Relaxed structures: Fm-3m Cs2TeBr6(111) on P-3m1 Mg3Sb2(0001)

1 cell of Cs2TeBr6(111) on 3 of Mg3Sb2(0001), with [10-1] along [1-100]; the film is strained by +2.7% and +2.7% in the plane and −1.4% along its normal. The learned potential PET-MAD placed the film on the substrate, for up to three pairs of terminations. DFT then relaxed up to 6 Å on each side of the interface, with the rest of the substrate held and the rest of the film rigid, and the same atoms of each slab alone.

The interface (18 Br, 6 Cs, 36 Mg, 24 Sb and 3 Te atoms), relaxed in r2SCAN+rVV10:
87
Lattice="0 7.8965 0 -6.8386 -3.9483 0 0 0 60.48" pbc="T T F"
Mg -4.561 -2.626 7.539
Mg -2.282 1.322 7.539
Mg -0.002 5.27 7.539
Sb -2.281 -1.31 8.251
Sb -4.561 2.638 8.251
Sb -0.002 2.638 8.251
Mg -4.551 0.003 9.988
Mg -6.831 3.952 9.988
Mg -2.272 3.952 9.988
Sb -6.838 1.315 11.576
Sb -2.279 1.315 11.576
Sb -4.558 5.263 11.576
Mg -2.28 -1.316 12.582
Mg -4.559 2.632 12.582
Mg 0 2.632 12.582
Mg -4.559 -2.632 14.499
Mg -2.28 1.316 14.499
Mg 0 5.264 14.499
Sb -2.28 -1.316 15.505
Sb -4.559 2.632 15.505
Sb 0 2.632 15.505
Mg -4.559 0 17.142
Mg 0 0 17.142
Mg -2.28 3.948 17.142
Sb -4.559 -2.632 18.78
Sb -2.28 1.316 18.78
Sb 0 5.264 18.78
Mg -2.28 -1.316 19.785
Mg -4.559 2.632 19.785
Mg 0 2.632 19.785
Mg -4.559 -2.632 21.703
Mg -2.28 1.316 21.703
Mg 0 5.264 21.703
Sb -2.28 -1.316 22.708
Sb -4.559 2.632 22.708
Sb 0 2.632 22.708
Mg -4.559 0 24.345
Mg 0 0 24.345
Mg -2.28 3.948 24.345
Sb -4.559 -2.632 25.983
Sb -2.28 1.316 25.983
Sb 0 5.264 25.983
Mg -2.28 -1.316 26.988
Mg -4.559 2.632 26.988
Mg 0 2.632 26.988
Mg -4.559 -2.632 28.906
Mg -2.28 1.316 28.906
Mg 0 5.264 28.906
Sb -2.281 -1.309 29.867
Sb -4.559 2.629 29.858
Sb -0.002 2.631 29.869
Mg -6.827 3.794 31.645
Mg -4.714 0.145 31.684
Mg -2.131 4.097 31.675
Sb -4.583 -2.573 32.912
Sb -2.23 1.376 32.928
Sb -6.836 1.382 33.472
Mg -2.44 -1.229 34.193
Mg -4.404 2.756 34.212
Mg -6.799 -1.38 34.283
Br -3.058 -0.457 36.529
Br -3.691 3.236 36.523
Br -0.081 2.01 36.755
Cs -0.006 5.803 37.618
Te -4.6 -1.892 38.579
Br -6.005 -3.352 40.23
Br -2.598 6.265 40.235
Cs -2.637 2.425 40.41
Br -5.919 0.533 40.587
Cs -4.912 -1.336 43.489
Br -1.525 0.671 43.465
Br -4.867 2.623 43.467
Br -1.504 4.548 43.463
Te -2.629 2.616 45.016
Cs -0.35 6.562 46.542
Br -3.758 0.68 46.564
Br -0.391 2.604 46.567
Br -3.744 4.556 46.571
Br -6.078 -3.37 49.686
Br -2.561 -1.327 49.69
Br -6.1 0.696 49.687
Cs -2.639 2.605 49.683
Te -0.354 6.561 51.291
Cs -4.915 -1.339 52.583
Br -1.481 0.618 52.803
Br -4.938 2.609 52.802
Br -1.493 4.612 52.792

The strained slab of Fm-3m Cs2TeBr6(111) alone (18 Br, 6 Cs and 3 Te atoms), relaxed in r2SCAN+rVV10:
27
Lattice="0 7.8965 0 -6.8386 -3.9483 0 0 0 28.8" pbc="T T F"
Br -3.779 0.701 6.622
Br -0.329 2.707 6.617
Br -3.789 4.691 6.614
Cs -0.354 6.641 6.837
Te -4.913 -1.252 8.124
Br -6.025 -3.164 9.726
Br -2.701 -1.262 9.729
Br -6.01 0.664 9.734
Cs -2.633 2.695 9.73
Br -1.525 0.752 12.847
Br -1.504 4.629 12.845
Cs -4.912 -1.255 12.872
Br -4.867 2.704 12.85
Te -2.629 2.698 14.399
Br -3.758 0.762 15.947
Br -0.391 2.686 15.95
Cs -0.35 6.643 15.925
Br -3.744 4.637 15.953
Br -6.078 -3.289 19.069
Br -2.561 -1.246 19.072
Br -6.1 0.777 19.07
Cs -2.639 2.686 19.066
Te -0.354 6.643 20.674
Cs -4.915 -1.257 21.966
Br -1.481 0.699 22.186
Br -4.938 2.69 22.184
Br -1.493 4.693 22.175
